Relaxed structures from a DFT study of these cases:
- a 2-atom Ru cluster on α-cristobalite SiO2(101) with 4.9 NH2 per nm²
- a single Ru adatom on α-cristobalite SiO2(101) with 4.9 NH2 per nm²
- a 3-atom Ru cluster on α-cristobalite SiO2(101) with 4.9 NH2 per nm²
- a 4-atom Ru cluster on α-cristobalite SiO2(101) with 4.9 NH2 per nm²
- a 5-atom Ru cluster on α-cristobalite SiO2(101) with 4.9 NH2 per nm²
- a 6-atom Ru cluster on α-cristobalite SiO2(101) with 4.9 NH2 per nm²

They can include metastable forms and reference structures, such as a clean host or a free molecule. Learned potentials proposed many of the starting structures, and made any amorphous part.

A slab (H24N8O56Ru4Si32), relaxed in r2SCAN+rVV10 with the first 40 atoms held:
124
Lattice="12.8567 0 0 -2.0524 12.6918 0 0 0 27.6" pbc="T T F"
H 7.08 2.814 2
H 3.353 5.987 2
H -0.375 9.16 2
H 8.755 12.333 2
H 1.73 0.184 2.474
H 10.859 3.357 2.474
H 7.132 6.53 2.474
H 3.405 9.703 2.474
O 5.86 1.102 3.332
O 2.133 4.275 3.332
O 11.262 7.448 3.332
O 7.535 10.621 3.332
Si 6.589 2.542 3.355
Si 2.862 5.715 3.355
Si -0.866 8.888 3.355
Si 8.264 12.061 3.355
Si 2.254 0.294 3.843
O 9.267 0.518 3.774
Si 11.383 3.467 3.843
O 5.539 3.691 3.774
Si 7.656 6.64 3.843
O 1.812 6.864 3.774
Si 3.929 9.813 3.843
O 10.941 10.037 3.774
O 0 2.816 3.898
O 9.129 5.989 3.898
O 5.402 9.162 3.898
O 1.675 12.335 3.898
Si 5.232 0.017 4.345
O 2.383 1.84 4.29
Si 1.505 3.19 4.345
O 11.512 5.013 4.29
Si 10.634 6.363 4.345
O 7.785 8.186 4.29
Si 6.907 9.536 4.345
O 4.058 11.359 4.29
O 7.806 2.578 4.414
O 4.078 5.75 4.414
O 0.351 8.923 4.414
O 9.48 12.096 4.414
Si 9.101 1.717 4.847
Si 1.647 8.067 4.846
Si 10.781 11.244 4.832
O 10.406 2.672 4.867
Si 5.38 4.891 4.859
O 6.681 5.849 4.864
O 2.955 9.016 4.866
O -0.773 12.196 4.865
O 5.277 0.648 5.826
O 1.548 3.811 5.833
O 10.628 6.99 5.842
O 6.949 10.136 5.847
O 8.879 1.112 6.326
O 1.403 7.503 6.334
O 10.579 10.658 6.316
O 5.23 4.32 6.366
Si 4.719 0.363 7.31
O 0.13 2.143 7.287
Si 0.954 3.532 7.303
Si 10.112 6.694 7.338
O 5.682 8.388 7.341
Si 6.384 9.838 7.33
O 1.956 11.601 7.317
O 9.342 5.273 7.359
O 3.658 1.515 7.691
O -0.067 4.708 7.701
O 5.317 10.985 7.721
Si 9.481 1.228 7.82
O 3.529 6.982 7.79
Si 2.049 7.616 7.811
O 9.105 7.858 7.849
Si -1.646 10.868 7.783
O 10.962 0.581 7.875
Si 5.781 4.441 7.888
O -0.189 10.192 7.851
O 7.258 3.804 8.05
O -1.478 12.419 8.202
Si 12.462 1.017 8.32
O 9.62 2.776 8.274
O 2.183 9.161 8.288
Si 1.312 10.519 8.343
O 5.941 0.421 8.367
O 2.148 3.514 8.391
Si 8.797 4.168 8.411
O 5.882 5.984 8.37
O 11.33 6.691 8.39
Si 4.994 7.341 8.375
O 7.586 9.899 8.417
O 8.508 0.435 8.838
Si 3.463 2.669 8.821
Si -0.207 5.879 8.821
O 1.131 6.76 8.816
Si 8.948 9.133 8.829
O 10.164 10.186 8.794
Si 5.138 12.173 8.809
O 4.774 3.623 8.854
N 12.588 1.572 9.937
N 9.089 4.771 9.977
N 4.928 7.983 9.961
N 1.349 11.179 9.96
H 1.04 12.153 10.02
H 11.889 2.237 10.241
H 9.367 5.725 10.159
H 4.014 8.309 10.271
H 2.306 11.163 10.328
N 4.779 11.436 10.299
N 3.207 1.977 10.353
H 11.48 4.663 10.419
N -0.463 5.121 10.381
H 5.106 10.487 10.435
N 8.982 8.64 10.492
H 12.658 0.838 10.632
H 0.254 4.44 10.626
H 2.25 1.948 10.681
H 5.295 7.381 10.685
H 8.484 7.797 10.746
H 8.735 4.328 10.809
Ru 11.293 8.552 11.015
H 3.845 2.165 11.109
H 8.702 9.362 11.151
H 4.811 11.954 11.164
Ru 0.292 9.805 11.353
Ru -0.453 6.76 11.805
Ru 1.332 8.023 12.244

A slab (H24N8O56Ru4Si32), relaxed in PBEsol with the first 40 atoms held:
124
Lattice="12.8567 0 0 -2.0524 12.6918 0 0 0 27.6" pbc="T T F"
H 7.08 2.814 2
H 3.353 5.987 2
H -0.375 9.16 2
H 8.755 12.333 2
H 1.73 0.184 2.474
H 10.859 3.357 2.474
H 7.132 6.53 2.474
H 3.405 9.703 2.474
O 5.86 1.102 3.332
O 2.133 4.275 3.332
O 11.262 7.448 3.332
O 7.535 10.621 3.332
Si 6.589 2.542 3.355
Si 2.862 5.715 3.355
Si -0.866 8.888 3.355
Si 8.264 12.061 3.355
Si 2.254 0.294 3.843
O 9.267 0.518 3.774
Si 11.383 3.467 3.843
O 5.539 3.691 3.774
Si 7.656 6.64 3.843
O 1.812 6.864 3.774
Si 3.929 9.813 3.843
O 10.941 10.037 3.774
O 0 2.816 3.898
O 9.129 5.989 3.898
O 5.402 9.162 3.898
O 1.675 12.335 3.898
Si 5.232 0.017 4.345
O 2.383 1.84 4.29
Si 1.505 3.19 4.345
O 11.512 5.013 4.29
Si 10.634 6.363 4.345
O 7.785 8.186 4.29
Si 6.907 9.536 4.345
O 4.058 11.359 4.29
O 7.806 2.578 4.414
O 4.078 5.75 4.414
O 0.351 8.923 4.414
O 9.48 12.096 4.414
Si 9.11 1.719 4.864
O 10.413 2.681 4.882
Si 5.377 4.891 4.865
O 6.688 5.845 4.884
Si 1.653 8.068 4.851
O 2.962 9.022 4.882
Si 10.785 11.236 4.855
O -0.77 12.201 4.879
O 5.302 0.627 5.843
O 10.625 7.01 5.827
O 1.455 3.805 5.862
O 6.952 10.155 5.851
O 1.46 7.479 6.347
O 10.623 10.595 6.328
O 8.945 1.15 6.375
O 5.153 4.337 6.376
Si 4.714 0.345 7.322
Si 10.118 6.689 7.326
O 1.921 11.597 7.339
Si 0.989 3.549 7.403
O 9.413 5.229 7.354
O 5.744 8.382 7.358
Si 6.425 9.852 7.351
O 0.211 2.134 7.48
O 3.66 1.52 7.668
O 7.279 3.769 7.847
O 3.621 6.94 7.823
Si 2.154 7.619 7.806
O 9.041 7.8 7.811
Si -1.618 10.759 7.826
O 5.339 10.975 7.789
Si 9.542 1.257 7.887
Si 5.79 4.405 7.869
O -0.14 10.099 7.933
O 11.015 0.608 8.006
O -0.032 4.686 7.966
O -1.457 12.321 8.199
O 11.39 6.8 8.31
O 2.31 9.168 8.271
O 5.919 0.395 8.415
O 9.655 2.8 8.403
O 2.28 3.599 8.381
Si 8.765 4.157 8.39
O 5.939 5.93 8.436
Si 5.094 7.324 8.404
O 7.62 9.93 8.447
Si 1.363 10.483 8.391
Si 12.55 0.949 8.466
Si 3.516 2.647 8.838
O 10.21 9.998 8.804
Si 5.155 12.197 8.847
O 8.53 0.45 8.868
O 4.87 3.558 8.908
Si -0.177 6.023 8.89
O 1.228 6.82 8.859
Si 8.921 9.043 8.857
N 8.774 4.814 9.984
N 5.156 8.005 9.979
N 1.57 11.076 10.032
N -0.036 1.308 10.116
H 4.678 8.907 10.08
H 1.312 12.073 10.149
H 7.958 5.396 10.191
N 3.228 1.882 10.336
H 2.571 11 10.296
N 4.793 11.539 10.397
H 2.233 1.689 10.521
H 8.81 7.377 10.486
N 8.608 8.389 10.462
H 12.25 2.017 10.576
N -0.501 5.856 10.592
H 0.005 0.445 10.702
H 8.872 4.129 10.734
H 4.857 7.4 10.746
H 7.623 8.513 10.741
H 11.422 5.506 10.832
H 5.552 11.015 10.841
Ru -0.7 8.079 11.146
H 4.443 12.213 11.082
H 3.688 2.236 11.173
H 0.204 5.41 11.184
Ru 0.301 10.069 11.481
Ru 10.238 8.976 11.782
Ru -1.602 10.915 12.21

A slab (H24N8O56Ru4Si32), relaxed in rev-vdW-DF2 with the first 40 atoms held:
124
Lattice="12.8567 0 0 -2.0524 12.6918 0 0 0 27.6" pbc="T T F"
H 7.08 2.814 2
H 3.353 5.987 2
H -0.375 9.16 2
H 8.755 12.333 2
H 1.73 0.184 2.474
H 10.859 3.357 2.474
H 7.132 6.53 2.474
H 3.405 9.703 2.474
O 5.86 1.102 3.332
O 2.133 4.275 3.332
O 11.262 7.448 3.332
O 7.535 10.621 3.332
Si 6.589 2.542 3.355
Si 2.862 5.715 3.355
Si -0.866 8.888 3.355
Si 8.264 12.061 3.355
Si 2.254 0.294 3.843
O 9.267 0.518 3.774
Si 11.383 3.467 3.843
O 5.539 3.691 3.774
Si 7.656 6.64 3.843
O 1.812 6.864 3.774
Si 3.929 9.813 3.843
O 10.941 10.037 3.774
O 0 2.816 3.898
O 9.129 5.989 3.898
O 5.402 9.162 3.898
O 1.675 12.335 3.898
Si 5.232 0.017 4.345
O 2.383 1.84 4.29
Si 1.505 3.19 4.345
O 11.512 5.013 4.29
Si 10.634 6.363 4.345
O 7.785 8.186 4.29
Si 6.907 9.536 4.345
O 4.058 11.359 4.29
O 7.806 2.578 4.414
O 4.078 5.75 4.414
O 0.351 8.923 4.414
O 9.48 12.096 4.414
Si 9.107 1.716 4.867
O 10.415 2.679 4.892
Si 5.376 4.888 4.869
O 6.689 5.846 4.895
Si 1.651 8.064 4.857
O 2.963 9.021 4.892
Si 10.784 11.233 4.863
O -0.768 12.199 4.889
O 5.298 0.641 5.843
O 10.63 7.017 5.829
O 1.472 3.822 5.859
O 6.951 10.163 5.852
O 1.444 7.458 6.348
O 10.613 10.593 6.341
O 8.918 1.122 6.367
O 5.149 4.308 6.373
Si 4.712 0.339 7.324
O 9.414 5.215 7.339
Si 10.114 6.682 7.325
O 1.944 11.57 7.321
O 0.226 2.094 7.414
Si 0.982 3.53 7.387
O 5.737 8.374 7.35
Si 6.413 9.852 7.35
O 3.636 1.491 7.695
O 7.293 3.725 7.836
O 3.623 6.895 7.801
Si 2.152 7.577 7.807
O 9.023 7.787 7.811
Si -1.614 10.736 7.839
O 5.319 10.969 7.793
O 11.024 0.551 7.936
Si 9.552 1.221 7.866
Si 5.805 4.376 7.861
O -0.067 4.648 7.945
O -0.132 10.07 7.924
O -1.444 12.296 8.243
O 11.381 6.788 8.325
O 2.318 9.13 8.275
O 5.918 0.399 8.422
Si 12.546 0.933 8.426
O 9.696 2.771 8.367
O 2.257 3.58 8.396
Si 8.786 4.121 8.37
O 5.968 5.911 8.409
Si 5.096 7.294 8.386
O 7.613 9.933 8.449
Si 1.378 10.456 8.374
O 10.22 9.963 8.821
O 8.545 0.433 8.872
Si 3.508 2.641 8.853
O 4.872 3.544 8.903
Si -0.191 5.981 8.888
O 1.222 6.773 8.858
Si 8.908 9.032 8.86
Si 5.154 12.194 8.858
N 8.806 4.755 9.978
N 5.136 7.959 9.973
N 1.564 11.055 10.018
N -0.111 1.388 10.065
H 4.63 8.841 10.095
H 1.29 12.045 10.135
H 8.008 5.348 10.211
H 2.558 10.992 10.299
N 3.253 1.908 10.376
H 12.179 2.146 10.445
N 4.799 11.537 10.414
H 8.771 7.365 10.496
N 8.592 8.378 10.468
H 2.274 1.718 10.615
N -0.507 5.777 10.589
H 12.753 0.583 10.716
H 8.91 4.06 10.719
H 4.873 7.333 10.735
H 11.423 5.412 10.829
H 7.615 8.521 10.76
H 5.549 10.999 10.851
H 4.454 12.206 11.104
H 3.765 2.246 11.186
H 0.206 5.323 11.164
Ru -0.71 8.038 11.227
Ru 0.301 10.046 11.526
Ru 10.215 8.948 11.867
Ru -1.612 10.909 12.266

A slab (H24N8O56Ru4Si32, net moment 2 μB), relaxed in PBEsol with the first 40 atoms held:
124
Lattice="12.8567 0 0 -2.0524 12.6918 0 0 0 27.6" pbc="T T F"
H 7.08 2.814 2
H 3.353 5.987 2
H -0.375 9.16 2
H 8.755 12.333 2
H 1.73 0.184 2.474
H 10.859 3.357 2.474
H 7.132 6.53 2.474
H 3.405 9.703 2.474
O 5.86 1.102 3.332
O 2.133 4.275 3.332
O 11.262 7.448 3.332
O 7.535 10.621 3.332
Si 6.589 2.542 3.355
Si 2.862 5.715 3.355
Si -0.866 8.888 3.355
Si 8.264 12.061 3.355
Si 2.254 0.294 3.843
O 9.267 0.518 3.774
Si 11.383 3.467 3.843
O 5.539 3.691 3.774
Si 7.656 6.64 3.843
O 1.812 6.864 3.774
Si 3.929 9.813 3.843
O 10.941 10.037 3.774
O 0 2.816 3.898
O 9.129 5.989 3.898
O 5.402 9.162 3.898
O 1.675 12.335 3.898
Si 5.232 0.017 4.345
O 2.383 1.84 4.29
Si 1.505 3.19 4.345
O 11.512 5.013 4.29
Si 10.634 6.363 4.345
O 7.785 8.186 4.29
Si 6.907 9.536 4.345
O 4.058 11.359 4.29
O 7.806 2.578 4.414
O 4.078 5.75 4.414
O 0.351 8.923 4.414
O 9.48 12.096 4.414
Si 10.785 11.244 4.843
Si 9.103 1.715 4.862
O 10.411 2.674 4.883
Si 5.383 4.89 4.877
O 6.688 5.85 4.88
Si 1.649 8.066 4.856
O 2.962 9.015 4.882
O -0.767 12.198 4.881
O 5.287 0.64 5.836
O 1.531 3.813 5.843
O 10.616 6.987 5.851
O 6.955 10.11 5.868
O 10.58 10.66 6.334
O 8.883 1.109 6.351
O 5.238 4.343 6.405
O 1.387 7.506 6.351
Si 4.72 0.359 7.324
O 0.086 2.176 7.325
Si 0.939 3.555 7.328
O 9.328 5.282 7.411
Si 10.107 6.705 7.36
O 5.701 8.369 7.414
Si 6.391 9.828 7.364
O 1.95 11.597 7.351
O 3.651 1.523 7.673
O -0.067 4.745 7.744
O 5.309 10.982 7.722
O 3.525 6.977 7.794
Si 2.045 7.622 7.83
Si -1.639 10.895 7.804
O 10.956 0.567 7.94
Si 9.47 1.218 7.862
Si 5.765 4.452 7.948
O 9.098 7.881 7.868
O -0.188 10.196 7.889
O 7.249 3.82 8.131
O -1.455 12.451 8.214
O 9.612 2.768 8.326
O 2.198 9.166 8.321
O 5.939 0.43 8.393
Si 12.459 1.034 8.368
O 2.143 3.522 8.413
O 11.331 6.732 8.41
Si 4.962 7.35 8.449
Si 1.313 10.521 8.401
Si 8.801 4.171 8.473
O 5.856 5.986 8.482
O 7.582 9.912 8.476
Si 3.449 2.648 8.836
O 10.16 10.238 8.833
Si 5.121 12.152 8.837
O 8.498 0.419 8.89
O 4.762 3.606 8.909
Si -0.213 5.915 8.881
O 1.149 6.771 8.867
Si 8.962 9.151 8.868
N -0.233 1.567 9.997
N 9.172 4.739 10.05
N 4.801 8.015 10.029
N 1.402 11.189 10.023
H 1.124 12.188 10.089
H 9.314 5.734 10.229
N 3.155 1.893 10.344
H 11.936 2.255 10.31
H 3.831 8.187 10.342
H 2.391 11.153 10.345
N 4.731 11.379 10.308
H 11.376 4.729 10.443
N -0.529 5.146 10.433
H 4.967 10.381 10.377
N 9.065 8.673 10.545
H 2.164 1.87 10.607
H 12.656 0.806 10.68
H 0.163 4.435 10.7
H 5.26 7.482 10.768
H 8.591 7.82 10.845
H 8.782 4.279 10.87
Ru 11.345 8.642 10.899
H 3.737 2.137 11.143
H 8.831 9.409 11.223
H 4.843 11.849 11.204
Ru 0.306 9.886 11.352
Ru -0.477 6.85 11.724
Ru 1.28 8.107 12.258

A slab (H24N8O56Ru4Si32), relaxed in rev-vdW-DF2 with the first 40 atoms held:
124
Lattice="12.8567 0 0 -2.0524 12.6918 0 0 0 27.6" pbc="T T F"
H 7.08 2.814 2
H 3.353 5.987 2
H -0.375 9.16 2
H 8.755 12.333 2
H 1.73 0.184 2.474
H 10.859 3.357 2.474
H 7.132 6.53 2.474
H 3.405 9.703 2.474
O 5.86 1.102 3.332
O 2.133 4.275 3.332
O 11.262 7.448 3.332
O 7.535 10.621 3.332
Si 6.589 2.542 3.355
Si 2.862 5.715 3.355
Si -0.866 8.888 3.355
Si 8.264 12.061 3.355
Si 2.254 0.294 3.843
O 9.267 0.518 3.774
Si 11.383 3.467 3.843
O 5.539 3.691 3.774
Si 7.656 6.64 3.843
O 1.812 6.864 3.774
Si 3.929 9.813 3.843
O 10.941 10.037 3.774
O 0 2.816 3.898
O 9.129 5.989 3.898
O 5.402 9.162 3.898
O 1.675 12.335 3.898
Si 5.232 0.017 4.345
O 2.383 1.84 4.29
Si 1.505 3.19 4.345
O 11.512 5.013 4.29
Si 10.634 6.363 4.345
O 7.785 8.186 4.29
Si 6.907 9.536 4.345
O 4.058 11.359 4.29
O 7.806 2.578 4.414
O 4.078 5.75 4.414
O 0.351 8.923 4.414
O 9.48 12.096 4.414
Si 9.102 1.713 4.865
O 10.413 2.674 4.893
Si 5.38 4.888 4.878
O 6.689 5.85 4.891
Si 1.648 8.063 4.864
O 2.964 9.016 4.892
Si 10.784 11.241 4.85
O -0.765 12.199 4.891
O 5.288 0.653 5.837
O 1.547 3.821 5.843
O 10.621 6.998 5.853
O 6.954 10.139 5.861
O 8.873 1.093 6.349
O 10.585 10.638 6.338
O 5.217 4.306 6.392
O 1.391 7.491 6.359
Si 4.717 0.36 7.325
O 0.128 2.138 7.307
Si 0.951 3.539 7.325
O 1.968 11.58 7.333
O 9.347 5.269 7.399
Si 10.113 6.705 7.364
O 5.696 8.374 7.372
Si 6.388 9.839 7.355
O 3.632 1.51 7.692
O -0.087 4.712 7.733
O 5.298 10.98 7.746
Si 9.501 1.199 7.846
O 3.552 6.935 7.782
Si 2.071 7.591 7.835
Si -1.621 10.852 7.81
O 10.982 0.527 7.89
Si 5.792 4.412 7.918
O 9.081 7.86 7.884
O -0.167 10.146 7.888
O 7.275 3.755 8.054
O -1.425 12.412 8.222
O 9.67 2.753 8.306
O 2.232 9.14 8.332
O 5.935 0.439 8.404
Si 12.481 0.998 8.35
O 2.148 3.532 8.425
Si 8.816 4.136 8.441
O 5.917 5.957 8.424
O 11.343 6.739 8.416
Si 5.009 7.316 8.41
Si 1.339 10.499 8.388
O 7.583 9.925 8.465
O 10.177 10.192 8.838
Si 5.129 12.171 8.848
O 8.521 0.423 8.887
Si 3.455 2.652 8.852
O 4.788 3.592 8.904
Si -0.211 5.889 8.866
O 1.159 6.742 8.869
Si 8.947 9.141 8.88
N 12.601 1.55 9.978
N 9.122 4.698 10.037
N 4.924 7.954 10.007
N 1.403 11.18 10.008
H 1.101 12.167 10.063
H 9.109 5.695 10.244
H 11.91 2.243 10.269
H 4.016 8.357 10.272
N 4.749 11.438 10.349
N 3.189 1.924 10.378
N -0.511 5.147 10.437
H 2.381 11.166 10.353
H 11.396 4.737 10.47
H 5.122 10.5 10.511
N 9.002 8.663 10.56
H 12.638 0.807 10.68
H 2.217 1.884 10.689
H 0.177 4.43 10.695
H 5.18 7.294 10.742
H 8.772 4.17 10.834
H 8.474 7.835 10.839
Ru 11.339 8.607 11.047
H 3.811 2.137 11.154
H 8.754 9.412 11.215
H 4.779 11.985 11.207
Ru 0.331 9.877 11.437
Ru -0.423 6.83 11.834
Ru 1.355 8.117 12.323

A slab (H24N8O56Ru5Si32), relaxed in r2SCAN+rVV10 with the first 40 atoms held:
125
Lattice="12.8567 0 0 -2.0524 12.6918 0 0 0 27.6" pbc="T T F"
H 7.08 2.814 2
H 3.353 5.987 2
H -0.375 9.16 2
H 8.755 12.333 2
H 1.73 0.184 2.474
H 10.859 3.357 2.474
H 7.132 6.53 2.474
H 3.405 9.703 2.474
O 5.86 1.102 3.332
O 2.133 4.275 3.332
O 11.262 7.448 3.332
O 7.535 10.621 3.332
Si 6.589 2.542 3.355
Si 2.862 5.715 3.355
Si -0.866 8.888 3.355
Si 8.264 12.061 3.355
Si 2.254 0.294 3.843
O 9.267 0.518 3.774
Si 11.383 3.467 3.843
O 5.539 3.691 3.774
Si 7.656 6.64 3.843
O 1.812 6.864 3.774
Si 3.929 9.813 3.843
O 10.941 10.037 3.774
O 0 2.816 3.898
O 9.129 5.989 3.898
O 5.402 9.162 3.898
O 1.675 12.335 3.898
Si 5.232 0.017 4.345
O 2.383 1.84 4.29
Si 1.505 3.19 4.345
O 11.512 5.013 4.29
Si 10.634 6.363 4.345
O 7.785 8.186 4.29
Si 6.907 9.536 4.345
O 4.058 11.359 4.29
O 7.806 2.578 4.414
O 4.078 5.75 4.414
O 0.351 8.923 4.414
O 9.48 12.096 4.414
Si 9.106 1.72 4.847
Si 1.648 8.066 4.837
Si 10.779 11.237 4.846
O 10.406 2.678 4.865
Si 5.377 4.892 4.854
O 6.68 5.848 4.865
O 2.953 9.019 4.865
O -0.775 12.194 4.864
O 5.291 0.652 5.826
O 1.47 3.81 5.848
O 10.664 7.005 5.819
O 6.942 10.172 5.831
O 8.927 1.129 6.338
O 1.44 7.458 6.313
O 10.593 10.631 6.329
O 5.196 4.324 6.355
Si 4.698 0.392 7.3
Si 10.127 6.74 7.309
O 5.666 8.442 7.317
Si 6.375 9.89 7.311
O 1.896 11.65 7.289
O 0.178 2.163 7.434
Si 0.97 3.568 7.37
O 9.39 5.305 7.364
O 3.659 1.566 7.663
O 9.078 7.903 7.703
O 5.321 11.035 7.73
Si 9.527 1.262 7.834
Si 5.81 4.444 7.849
O 3.581 6.947 7.794
Si 2.121 7.623 7.766
Si -1.634 10.802 7.811
O 10.997 0.607 7.943
O 7.295 3.815 7.908
O -0.04 4.73 7.88
O -0.166 10.132 7.869
O 2.278 9.187 8.155
O -1.482 12.355 8.204
O 9.66 2.811 8.29
O 5.929 5.987 8.338
O 11.369 6.834 8.33
Si 5.055 7.35 8.346
Si 1.349 10.502 8.289
O 5.896 0.419 8.39
Si 12.513 0.983 8.412
O 2.235 3.602 8.372
Si 8.808 4.183 8.376
O 7.578 9.954 8.392
O 8.51 0.486 8.824
Si 3.511 2.706 8.816
Si -0.196 6.026 8.848
O 1.17 6.875 8.826
Si 8.88 9.086 8.785
O 10.182 10.065 8.815
Si 5.139 12.234 8.806
O 4.847 3.628 8.861
N 5.102 8.016 9.917
N 1.501 11.004 9.945
N -0.142 1.422 10.045
N 8.995 4.776 9.968
H 4.588 8.879 10.055
H 1.15 11.943 10.14
H 8.575 5.67 10.186
N 3.277 1.992 10.337
H 2.476 10.975 10.252
N 4.804 11.545 10.338
H 12.162 2.176 10.426
N 8.682 8.535 10.387
N -0.493 5.718 10.532
H 2.323 1.787 10.608
H -0.094 0.654 10.711
H 8.823 4.134 10.729
H 11.449 5.301 10.702
H 4.907 7.394 10.69
H 5.548 10.991 10.745
H 9.283 7.81 10.791
H 7.773 8.58 10.827
H 0.221 5.184 11.019
H 4.468 12.184 11.048
H 3.825 2.292 11.127
Ru 10.555 9.669 11.281
Ru 0.155 9.835 11.293
Ru -0.793 7.746 11.613
Ru -0.91 10.589 13.106
Ru 11.03 8.549 13.442

A slab (H24N8O56Ru5Si32), relaxed in r2SCAN+rVV10 with the first 40 atoms held:
125
Lattice="12.8567 0 0 -2.0524 12.6918 0 0 0 27.6" pbc="T T F"
H 7.08 2.814 2
H 3.353 5.987 2
H -0.375 9.16 2
H 8.755 12.333 2
H 1.73 0.184 2.474
H 10.859 3.357 2.474
H 7.132 6.53 2.474
H 3.405 9.703 2.474
O 5.86 1.102 3.332
O 2.133 4.275 3.332
O 11.262 7.448 3.332
O 7.535 10.621 3.332
Si 6.589 2.542 3.355
Si 2.862 5.715 3.355
Si -0.866 8.888 3.355
Si 8.264 12.061 3.355
Si 2.254 0.294 3.843
O 9.267 0.518 3.774
Si 11.383 3.467 3.843
O 5.539 3.691 3.774
Si 7.656 6.64 3.843
O 1.812 6.864 3.774
Si 3.929 9.813 3.843
O 10.941 10.037 3.774
O 0 2.816 3.898
O 9.129 5.989 3.898
O 5.402 9.162 3.898
O 1.675 12.335 3.898
Si 5.232 0.017 4.345
O 2.383 1.84 4.29
Si 1.505 3.19 4.345
O 11.512 5.013 4.29
Si 10.634 6.363 4.345
O 7.785 8.186 4.29
Si 6.907 9.536 4.345
O 4.058 11.359 4.29
O 7.806 2.578 4.414
O 4.078 5.75 4.414
O 0.351 8.923 4.414
O 9.48 12.096 4.414
Si 9.105 1.719 4.843
Si 5.378 4.892 4.847
Si 10.778 11.24 4.837
O 10.407 2.675 4.862
O 6.678 5.85 4.863
Si 1.651 8.065 4.853
O 2.953 9.021 4.864
O -0.775 12.193 4.865
O 5.273 0.644 5.835
O 1.558 3.811 5.832
O 10.603 6.987 5.845
O 6.922 10.181 5.818
O 8.92 1.111 6.321
O 5.195 4.301 6.336
O 10.569 10.635 6.316
O 1.472 7.493 6.354
Si 4.704 0.356 7.314
O 0.217 2.118 7.315
Si 0.97 3.55 7.308
Si 6.394 9.91 7.309
O 1.933 11.604 7.308
O 9.313 5.322 7.407
Si 10.1 6.729 7.362
O 5.669 8.468 7.364
O 3.649 1.504 7.728
O -0.068 4.724 7.67
O 5.343 11.059 7.732
Si 9.534 1.278 7.808
Si 5.797 4.426 7.831
Si 2.082 7.611 7.849
O -0.15 10.114 7.803
Si -1.611 10.785 7.772
O 11 0.601 7.878
O 7.269 3.773 7.933
O 3.568 6.984 7.917
O 9.079 7.878 7.879
O 9.701 2.831 8.205
O -1.466 12.345 8.184
Si 12.512 0.968 8.303
O 5.93 5.972 8.297
O 2.197 9.152 8.342
O 7.648 10.003 8.315
Si 1.328 10.518 8.345
O 5.888 0.404 8.415
O 2.17 3.577 8.396
Si 8.785 4.151 8.393
O 11.358 6.761 8.371
Si 5.084 7.349 8.378
O 8.489 0.556 8.8
Si 3.467 2.701 8.806
O 4.786 3.644 8.823
Si -0.218 5.871 8.815
Si 8.927 9.18 8.836
O 10.298 10.019 8.824
Si 5.16 12.256 8.807
O 1.118 6.792 8.858
N 1.387 11.187 9.913
N -0.231 1.463 9.967
N 8.982 4.618 10.02
N 5.282 7.946 9.967
H 0.906 12.07 10.043
H 12.319 2.421 10.149
H 4.891 8.856 10.179
H 0.727 1.382 10.314
N 3.136 2.015 10.34
N -0.453 5.162 10.338
H 8.428 5.383 10.378
N 4.985 11.707 10.417
N 8.607 8.883 10.518
H 11.447 4.972 10.611
H 9.015 3.865 10.7
H 5.09 7.317 10.734
H 7.694 8.456 10.679
H 1.167 10.578 10.688
H 3.893 1.497 10.77
H 5.625 10.984 10.779
H 4.056 11.637 10.814
H 2.755 2.647 11.033
H 9.321 8.374 11.03
H 0.098 5.461 11.126
Ru 11.233 0.342 11.316
Ru 8.785 0.089 11.569
Ru 8.311 10.906 11.57
Ru 10.388 0.932 13.285
Ru 7.454 11.559 13.557
